Relaxed structures: amorphous C59H41 at 2.215 g/cm³

A learned potential made each cell by melting and quenching, and DFT then relaxed it at 0 K.

A cell of the glass, at a fixed density (C83H58), relaxed in r2SCAN+rVV10:
141
Lattice="9.249 0 0 0 9.249 0 0 0 9.249" pbc="T T T"
C 6.49 5.368 0.34
H 0.802 1.503 0.374
H 0.928 4.642 0.394
C 3.525 6.438 0.525
H 8.928 8.948 0.565
C 5.988 1.922 0.678
C 1.553 7.869 0.652
H 6.127 4.435 0.755
C 3.521 4.957 0.801
C 5.155 9.02 0.886
C 8.303 2.88 0.988
H 2.184 8.693 0.992
C 3.49 1.542 1.071
H 6.164 8.696 1.102
H 7.294 7.15 1.198
C 1.187 4.118 1.305
H 4.462 4.794 1.281
H 5.56 6.987 1.283
H 4.419 8.34 1.268
C 4.956 1.138 1.427
C 7.22 2.112 1.408
H 3.309 2.561 1.429
C 6.474 6.45 1.39
H 0.651 6.145 1.452
H 3.613 6.954 1.477
H 9.048 0.707 1.716
H 2.892 0.878 1.679
C 0.313 3.157 1.732
C 2.495 4.5 1.807
C 1.168 7.024 1.819
H 5.197 3.461 1.928
H 7.86 4.662 1.998
H 1.773 1.905 2.154
H 2.053 6.684 2.336
H 8.576 7.905 2.491
H 8.602 6.042 2.581
C 0.095 0.924 2.739
C 7.013 1.446 2.68
C 0.892 2.163 2.713
H 6.677 3.608 2.759
C 0.356 7.74 2.815
C 5.62 3.714 2.911
C 7.888 5.303 2.865
C 6.553 6.015 2.868
H 4.539 7.934 2.918
H 2.944 8.868 2.854
C 5.565 1.289 3.097
C 2.844 4.794 3.091
H 3.253 1.726 3.239
C 5.338 5.127 3.186
C 0.903 9.036 3.177
C 8.059 1.115 3.447
C 4.071 5.526 3.372
C 5.384 8.104 3.544
H 8.679 3.51 3.626
C 6.482 7.301 3.604
C 5.16 2.584 3.735
H 3.864 6.546 3.671
C 2.285 9.173 3.696
H 2.065 4.868 3.837
C 8.438 4.493 4.007
C 2.674 1.347 4.06
C 1.492 2.315 4.124
H 1.945 3.29 4.199
C 0.393 7.298 4.233
C 5.53 0.108 4.279
H 0.132 4.923 4.351
C 7.35 7.807 4.584
C 2.574 8.182 4.747
C 7.915 0.933 4.889
C 4.504 2.637 4.9
H 6.775 3.557 4.933
C 1.649 7.211 4.918
H 0.624 0.118 5.044
C 8.581 7.452 5.098
C 6.87 9.09 5.101
C 7.514 4.314 5.152
C 3.62 1.476 5.253
H 7.432 1.838 5.283
C 0.687 2.172 5.428
H 5.31 4.491 5.403
H 7.036 5.24 5.418
C 4.52 0.272 5.463
H 9.17 2.929 5.451
H 6.16 6.491 5.51
C 0.014 0.796 5.618
C 3.677 8.278 5.72
C 4.604 3.788 5.801
C 1.9 6.215 5.871
H 8.041 4.008 6.036
C 3.361 4.493 6.037
C 3.284 5.925 5.999
C 4.237 6.918 6.015
C 2.13 3.99 6.257
C 1.176 5.077 6.391
C 5.598 6.623 6.436
H 2.211 0.658 6.452
C 2.796 1.57 6.506
C 1.705 2.607 6.513
C 8.888 7.757 6.535
C 6.607 9.05 6.642
C 5.364 0.571 6.685
H 5.009 3.412 6.739
H 3.205 8.51 6.697
H 0.601 7.328 6.769
C 9.031 0.019 6.937
H 7.162 2.873 7.022
H 5.633 5.664 6.951
C 6.489 7.592 7.238
C 0.127 4.872 7.274
C 7.881 6.993 7.301
C 7.707 0.418 7.484
H 7.71 1.481 7.469
H 1.718 8.819 7.624
C 4.998 1.425 7.669
C 3.558 1.528 7.778
C 0.96 2.577 7.805
C 8.289 5.729 7.816
H 6.225 3.98 7.889
C 0.839 0.05 8.041
C 6.856 3.102 8.035
C 0.066 3.578 7.982
H 3.926 4.972 8.004
H 2.783 7.567 8.156
H 6.061 7.7 8.24
H 2.57 3.964 8.431
H 7.56 0.103 8.514
C 5.936 2.083 8.598
H 1.756 6.222 8.557
C 1.316 1.414 8.679
C 3.554 4.275 8.743
H 4.211 3.423 8.762
H 5.755 5.654 8.836
H 9.044 7.568 8.8
C 2.867 1.433 8.918
C 8.122 3.591 8.892
C 7.74 5.048 8.888
C 2.382 7.004 8.992
H 5.009 9.039 9.057
H 4.432 6.641 9.211
C 0.375 8.414 9.17

A cell of the glass, at a fixed density (C84H58), relaxed in r2SCAN+rVV10:
142
Lattice="9.2839 0 0 0 9.2839 0 0 0 9.2839" pbc="T T T"
C 2.614 2.737 0.004
C 9 4.831 0.206
H 0.527 2.689 0.357
C 2.128 5.899 0.355
H 7.038 5.532 0.631
H 7.128 3.632 0.747
C 4.638 3.672 0.681
C 3.302 3.769 0.736
C 8.998 -0.001 0.819
C 7.811 0.801 0.8
C 5.406 2.402 0.789
H 5.779 6.883 0.838
H 5.231 4.533 0.92
C 1.76 7.296 0.863
C 3.86 8.678 0.902
C 6.205 7.871 0.971
H 1.853 0.47 1.179
H 9.107 4.694 1.282
C 6.703 2.908 1.433
C 2.674 4.955 1.417
H 4.865 1.826 1.528
C 3.009 7.807 1.452
C 7.7 1.852 1.594
H 9.1 6.675 1.568
H 7.063 7.762 1.644
C 0.901 0.581 1.654
C 5.145 8.688 1.676
H 4.578 5.699 1.789
H 5.548 0.381 1.908
C 0.658 7.274 1.915
H 1.849 4.5 1.963
H 6.157 5.536 2.064
C 0.161 8.654 2.075
H 3.271 1.16 2.185
C 0.679 1.793 2.378
C 3.68 5.675 2.381
C 8.683 2.212 2.51
H 3.695 2.783 2.579
C 3.475 7.168 2.678
C 6.734 3.598 2.811
H 0.43 4.442 2.836
C 3.139 1.929 2.939
H 8.813 8.827 2.919
C 6.453 5.081 3
H 1.48 5.689 2.994
C 4.805 7.948 2.964
H 2.375 0.015 3.068
C 1.744 2.344 3.109
H 5.602 7.239 3.14
H 7.264 0.356 3.209
H 7.382 5.589 3.249
C 1.142 6.682 3.206
H 5.693 1.758 3.404
C 8.158 3.226 3.448
H 3.953 3.92 3.581
C 4.01 4.992 3.72
C 2.397 7.336 3.725
C 0.161 4.027 3.803
H 7.23 7.994 3.785
H 3.612 1.6 3.854
C 6.111 2.657 3.86
H 8.432 6.809 3.954
C 2.35 8.799 4.011
C 5.442 5.352 4.069
C 7.205 9.035 4.11
C 1.304 3.091 4.159
C 4.793 8.814 4.168
C 0.132 6.504 4.334
C 7.429 2.573 4.497
H 5.371 3.063 4.543
H 1.481 9.173 4.534
C 3.586 9.05 4.746
H 8.072 9.267 4.721
C 5.945 -0.001 4.81
C 0.026 5.078 4.763
C 3.137 5.378 4.885
C 2.617 6.596 4.97
H 3.93 2.746 5.233
C 5.856 5.947 5.19
H 6.894 6.226 5.178
H 1.865 1.498 5.339
H 0.257 8.404 5.252
C 1.786 2.579 5.471
C 0.402 7.373 5.553
C 7.829 2.257 5.761
C 3.137 3.062 5.898
C 5.897 0.694 6.025
C 8.782 4.678 5.979
C 3.179 4.548 6.107
C 1.84 7.2 6.099
H 7.723 7.591 6.103
C 3.585 9.153 6.124
C 8.796 3.217 6.423
H 4.435 7.015 6.395
C 7.143 1.325 6.523
C 5.124 6.174 6.479
C 8.588 7.078 6.513
C 0.912 2.788 6.673
H 6.809 3.701 6.722
H 2.317 4.85 6.701
H 0.114 0.075 6.752
C 4.681 0.495 6.786
H 3.336 2.561 6.834
C 4.419 4.916 6.809
C 8.221 5.672 6.754
C 2.578 8.393 6.767
H 1.788 6.478 6.904
H 6.569 8.362 6.911
H 1.329 3.654 7.154
H 8.44 3.303 7.437
H 2.009 1.191 7.465
C 5.082 4.029 7.521
H 8.755 7.546 7.48
H 4.658 3.059 7.642
C 0.005 0.555 7.72
C 1.077 1.675 7.733
C 6.534 4.112 7.682
C 6.006 6.442 7.682
C 7.825 1.097 7.826
C 7.188 5.462 7.808
C 6.412 7.813 7.808
H 5.937 2.107 8.05
H 0.702 6.097 8.129
C 2.598 8.451 8.129
C 4.59 0.635 8.191
H 7.996 2.094 8.235
H 1.426 4.524 8.271
H 6.903 3.442 8.437
H 5.373 6.183 8.538
H 3.316 2.231 8.642
C 0.988 5.326 8.832
C 0.326 8.874 8.834
C 3.659 9.118 8.834
C 6.944 0.572 8.947
C 5.672 1.453 8.859
H 2.949 6.064 8.919
C 1.439 8.105 8.937
C 1.351 2.371 9.031
C 6.59 8.431 8.951
H 8.773 3.837 9.12
C 7.818 5.703 9.185
H 8.096 6.751 9.251

A cell of the glass, at a fixed density (C83H58), relaxed in r2SCAN+rVV10:
141
Lattice="9.249 0 0 0 9.249 0 0 0 9.249" pbc="T T T"
C 6.387 3.51 0.141
H 5.315 3.689 0.271
C 3.847 1.352 0.362
C 2.517 1.741 0.483
H 1.371 6.737 0.527
C 2.274 6.189 0.747
C 7.032 7.94 0.665
H 3.059 8.52 0.742
C 5.907 8.928 0.733
H 1.989 5.154 0.915
H 0.018 6.294 1.039
C 6.603 6.584 0.991
C 5.101 6.669 0.991
H 1.45 8.509 1.143
C 6.11 1.238 1.159
H 8.16 3.649 1.16
C 7.147 4.031 1.326
C 4.718 1.737 1.376
C 7.373 5.511 1.393
C 2.132 2.59 1.472
H 1.085 2.774 1.519
H 8.999 8.716 1.475
H 0.766 4.246 1.58
C 4.93 8.093 1.585
H 4.135 4.906 1.653
C 3.442 8.188 1.679
C 8.744 5.849 1.878
C 0.741 8.663 1.92
H 8.041 1.577 2.014
C 4.298 5.911 2.01
C 2.937 6.75 1.966
C 6.998 1.714 2.302
C 4.377 2.754 2.342
C 2.97 3.198 2.402
C 0.329 4.73 2.433
H 3.127 8.917 2.412
H 0.419 1.527 2.51
C 6.741 3.221 2.612
H 7.931 7.582 2.604
C 0.886 0.606 2.825
C 5.357 3.45 3.041
H 8.987 3.98 2.952
C 8.665 6.864 2.951
C 5.402 8.239 3.01
H 6.486 8.385 3.021
H 1.91 0.824 3.118
C 0.679 7.66 3.09
H 6.834 1.161 3.217
C 1.964 6.663 3.16
C 2.593 4.2 3.286
C 4.952 5.908 3.322
H 4.956 9.183 3.312
H 7.4 3.547 3.414
C 1.434 5.159 3.397
H 8.372 9.017 3.432
H 7.157 5.746 3.799
C 5.14 7.098 3.943
C 0.123 9.106 3.864
C 4.979 4.584 4.017
H 2.564 6.891 4.044
H 3.975 1.74 4.059
H 3.376 8.697 4.131
H 8.121 2.294 4.25
C 8.042 6.263 4.163
C 3.537 4.459 4.299
H 6.07 0.3 4.363
H 0.61 2.467 4.416
H 7.666 7.122 4.687
C 8.961 2.075 4.892
C 0.994 5.268 4.906
C 3.446 1.496 4.968
H 2.526 2.074 4.975
H 5.951 2.403 5.017
C 3.137 9.235 5.033
C 9.025 0.592 5.158
H 8.308 4.392 5.194
C 8.765 5.383 5.165
H 1.382 6.242 5.164
H 2.083 9.059 5.222
C 5.483 7.206 5.337
C 6.255 0.378 5.409
C 5.619 4.727 5.466
H 6.44 4.029 5.576
C 3.182 4.587 5.571
H 0.555 7.571 5.567
H 7.754 8.271 5.612
C 7.708 0.085 5.731
H 8.797 2.591 5.836
H 0.522 0.452 5.949
C 5.793 1.72 5.853
H 1.457 3.357 5.857
C 1.732 4.409 5.923
C 6.067 6.122 5.92
C 5.399 8.499 6.091
C 4.317 1.805 6.205
C 3.896 8.762 6.238
C 4.388 4.403 6.417
C 8.599 6.047 6.549
C 0.223 7.316 6.574
H 6.42 2.072 6.67
H 2.902 6.227 6.661
H 3.478 7.863 6.664
H 7.771 0.298 6.786
C 7.184 6.513 6.818
H 8.888 8.157 6.857
C 4.132 3.046 6.996
C 3.72 0.715 7.121
H 2.661 0.969 7.147
H 3.086 3.044 7.27
H 6.214 3.818 7.336
H 4.432 5.07 7.264
C 1.389 4.885 7.376
C 1.353 7.35 7.491
C 5.896 8.377 7.506
C 9.132 5.135 7.625
C 2.263 6.185 7.553
C 7.035 7.604 7.648
H 4.64 2.923 7.945
C 8.232 3.97 7.868
H 5.021 6.537 8.01
C 6.806 4.211 8.139
C 8.733 2.758 8.179
H 6.589 5.259 8.236
C 1.559 8.449 8.23
C 1.714 3.816 8.321
C 0.753 0.351 8.447
H 5.913 1.797 8.365
C 0.88 2.738 8.443
C 4.27 0.61 8.474
C 8.538 0.367 8.588
H 9.08 5.692 8.576
C 5.361 9.053 8.587
C 7.95 1.619 8.663
H 2.545 8.508 8.655
C 1.416 1.499 8.846
H 2.683 3.807 8.785
C 3.106 6.247 8.791
C 7.961 8.168 8.792
C 4.417 6.486 8.898
H 8.82 7.518 8.887
C 6.6 2.009 9.168

A cell of the glass, at a fixed density (C84H58), relaxed in r2SCAN+rVV10:
142
Lattice="9.2839 0 0 0 9.2839 0 0 0 9.2839" pbc="T T T"
C 2.572 2.863 0.131
C 6.256 5.265 0.146
C 0.487 6.391 0.113
C 1.825 8.38 0.114
H 1.345 5.703 0.164
C 5.039 7.475 0.194
H 3.305 0.581 0.295
C 8.277 3.806 0.29
C 4.916 2.46 0.387
H 3.74 5.036 0.395
H 0.062 0.735 0.678
C 1.33 3.261 0.685
C 7.037 1.368 0.865
C 3.661 2.889 0.92
C 6.721 9.1 0.946
H 7.702 8.638 0.981
C 6.028 2.419 1.22
C 6.073 5.052 1.466
C 9.267 6.617 1.538
H 8.195 6.841 1.506
H 2.552 6.929 1.493
C 2.074 7.92 1.494
C 9.27 0.937 1.728
C 8.044 3.408 1.705
C 5.091 7.409 1.683
H 0.901 1.436 1.921
C 8.056 1.825 1.975
C 1.168 3.417 2.025
C 6.528 3.72 1.981
H 2.737 8.616 1.998
H 4.106 7.55 2.088
C 5.865 8.652 2.116
C 5.458 6.084 2.247
C 0.777 7.759 2.227
H 2.462 1.07 2.318
H 3.733 4.484 2.308
H 5.162 0.173 2.364
C 3.589 3.395 2.357
C 9.17 4.005 2.476
C 0.257 5.488 2.513
H 1.347 5.498 2.587
H 8.23 8.564 2.596
C 9.232 8.975 2.582
C 2.259 3.114 3.02
H 6.418 8.444 3.03
H 1.065 7.339 3.182
C 2.287 1.59 3.257
C 4.647 2.862 3.256
C 7.519 1.723 3.424
C 5.909 3.614 3.351
H 8.943 3.753 3.499
H 9.204 5.853 3.468
C 5.109 5.965 3.53
H 7.682 6.388 3.76
H 3.126 8.444 3.794
H 2.717 5.799 3.872
C 0.112 0.199 4.012
H 0.416 2.218 4.024
H 4.641 6.803 4.021
C 1.063 1.359 4.138
C 6.8 2.784 4.175
H 7.346 9.026 4.18
C 4.504 2.036 4.307
C 5.527 4.812 4.277
C 7.968 0.643 4.35
C 3.257 1.243 4.376
C 1.912 3.83 4.409
H 0.852 3.991 4.355
H 4.662 8.915 4.471
H 1.372 7.941 4.637
C 3.587 9.069 4.563
C 2.44 5.203 4.751
C 7.444 6.334 4.816
H 4.718 4.436 4.899
H 8.967 7.688 4.917
C 7.525 3.838 4.956
H 0.446 5.917 5.013
C 0.464 8.421 4.957
H 6.886 7.232 5.054
C 5.758 2.191 5.193
C 6.707 5.091 5.203
C 2.032 1.511 5.34
H 3.326 5.133 5.373
H 8.319 6.343 5.445
C 1.387 5.892 5.514
H 9.146 2.678 5.568
H 5.425 7.566 5.569
C 2.161 3.003 5.682
H 3.231 3.143 5.744
C 8.59 3.586 5.686
C 7.783 0.871 5.811
H 5.504 3.078 5.766
H 2.533 7.767 5.754
C 3.046 8.693 5.929
H 4.237 6.406 6.064
H 5.853 0.333 6.296
C 6.403 1.279 6.26
C 1.973 0.426 6.413
C 4.894 7.192 6.438
C 0.631 8.919 6.358
H 4.047 1.692 6.604
C 1.577 6.546 6.645
C 8.687 0.457 6.72
C 6.425 5.243 6.72
C 8.744 4.221 6.929
H 5.597 4.556 6.949
C 4.03 8.299 6.949
H 4.261 3.372 6.972
C 1.71 3.266 7.1
H 2.525 6.41 7.124
H 8.939 7.192 7.103
H 7.242 8.249 7.107
C 0.661 7.593 7.226
H 4.581 9.151 7.303
C 4.014 2.402 7.423
C 5.886 6.58 7.385
H 6.741 2.985 7.487
C 7.604 4.764 7.49
C 6.423 1.955 7.687
C 0.549 3.737 7.692
H 3.451 7.945 7.782
C 2.042 1.025 7.855
C 6.844 7.662 7.921
C 2.624 2.445 7.975
H 3.78 4.721 7.954
C 8.407 0.636 8.121
H 0.97 1.2 8.075
C 5.088 2.121 8.348
H 7.67 7.189 8.449
H 5.511 0.006 8.508
C 7.435 1.402 8.65
H 3.136 6.227 8.589
C 3.916 5.487 8.71
C 5.27 6.166 8.724
C 0.937 7.608 8.692
H 8.936 9.217 8.744
C 7.35 4.583 8.843
H 9.029 5.898 8.795
C 2.493 0.217 8.963
C 6.048 8.481 8.976
C 0.266 3.582 9.077
H 4.047 7.828 9.243

A cell of the glass, at a fixed density (C84H58), relaxed in r2SCAN+rVV10:
142
Lattice="9.2839 0 0 0 9.2839 0 0 0 9.2839" pbc="T T T"
C 1.035 2.857 0.001
H 8.055 0.316 0.13
H 8.269 4.179 0.165
C 0.837 8.942 0.228
C 3.719 2.473 0.335
H 4.476 4.913 0.327
C 5.147 2.463 0.408
H 8.855 7.278 0.372
C 4.253 8.784 0.369
H 4.583 0.521 0.452
C 9.269 2.094 0.452
C 2.395 5.364 0.455
H 7.311 7.391 0.536
C 1.646 4.018 0.838
H 6.637 4.095 0.761
H 6.044 6.317 1
C 1.505 6.6 1.03
C 6.321 7.375 0.965
C 3.784 5.227 1.089
H 7.909 5.685 1.271
H 6.96 1.053 1.43
C 2.924 3.061 1.402
H 4.147 6.18 1.442
C 8.521 2.514 1.613
C 5.847 2.831 1.56
H 3.075 0.331 1.702
C 3.518 8.608 1.677
C 1.055 8.881 1.678
C 7.103 2.023 1.924
C 0.763 4.378 1.869
C 2.152 7.804 1.856
H 2.385 2.367 2.051
C 3.745 4.12 2.115
C 8.407 6.173 2.084
H 0.132 8.526 2.136
H 1.325 0.529 2.174
C 0.587 5.846 2.161
C 9.169 3.416 2.449
C 6.564 7.767 2.352
C 5.046 3.498 2.647
H 4.153 1.551 2.685
C 7.75 7.13 2.807
H 3.118 4.396 2.941
C 4.344 8.705 2.928
H 8.372 0.263 3.001
H 3.286 6.196 3.036
H 5.002 6.042 3.249
C 5.699 8.481 3.172
C 1.868 7.549 3.279
C 7.048 1.813 3.389
C 4.559 2.273 3.374
H 6.562 4.928 3.483
C 1.045 6.428 3.454
H 8.203 7.431 3.731
C 5.914 4.105 3.805
C 4.06 6.161 3.767
C 8.139 0.9 3.855
C 0.12 3.204 3.93
H 1.168 3.515 4.026
C 3.491 9.103 4.037
C 5.737 1.788 4.114
H 3.771 2.558 4.066
C 0.089 1.705 4.225
C 2.209 8.515 4.159
C 6.677 2.917 4.312
H 4.07 7.103 4.254
H 3.048 4.411 4.498
C 6.133 8.763 4.584
C 0.597 6.154 4.681
C 3.811 5.132 4.819
C 1.128 1.197 4.885
C 8.636 4.023 4.897
C 7.567 9.232 4.918
C 5.095 4.438 5.046
H 8.208 8.373 4.983
C 3.975 0.516 5.098
C 5.408 0.715 5.079
H 5.736 6.685 5.139
H 2.524 2.885 5.221
C 8.882 5.311 5.176
C 1.383 9.045 5.269
H 0.912 6.869 5.416
H 0.475 8.489 5.357
C 7.57 3.196 5.488
C 5.73 7.682 5.546
H 7.174 6.33 5.624
C 2.072 2.022 5.701
H 8.059 2.275 5.785
H 2.216 6.034 5.792
H 4.72 7.898 5.867
C 3.235 5.792 6.02
C 3.124 1.009 6.194
C 8.029 6.003 6.184
H 3.741 6.725 6.19
C 7.307 0.541 6.281
C 5.51 4.203 6.298
C 6.037 0.937 6.391
H 6.319 7.73 6.44
H 8.723 8.054 6.423
C 2.19 9.144 6.546
H 0.815 3.458 6.631
C 6.863 3.762 6.687
H 0.98 5.124 6.815
H 2.764 8.25 6.77
H 0.277 1.858 6.857
C 1.189 2.459 6.861
H 2.901 3.979 7.008
C 8.539 7.187 7.021
H 8.03 0.556 7.067
C 7.652 4.955 7.139
C 3.331 4.946 7.242
H 1.287 7.491 7.269
H 1.561 0.118 7.383
C 3.892 1.529 7.351
H 8.582 4.497 7.439
C 5.26 1.481 7.452
C 4.782 4.699 7.486
H 4.168 7.262 7.746
H 7.714 7.512 7.657
C 1.043 5.557 7.802
C 0.53 6.95 7.811
H 7.967 2.484 8.017
H 9.074 0.771 8.072
C 7.016 3.007 8.125
C 5.594 5.808 8.068
C 1.804 2.416 8.186
H 4.851 3.896 8.212
H 2.736 6.686 8.232
C 5.088 7.019 8.235
C 2.461 5.633 8.269
C 3.134 2.11 8.394
C 6.988 5.411 8.386
C 5.884 2.14 8.521
H 0.481 4.93 8.488
H 6.114 8.819 8.727
H 7.563 6.202 8.815
H 3.528 8.779 8.839
H 1.77 9.261 9.049
C 7.236 4.156 9.13
C 9.048 0.694 9.15
C 5.489 8.048 9.209
C 0.573 7.432 9.256
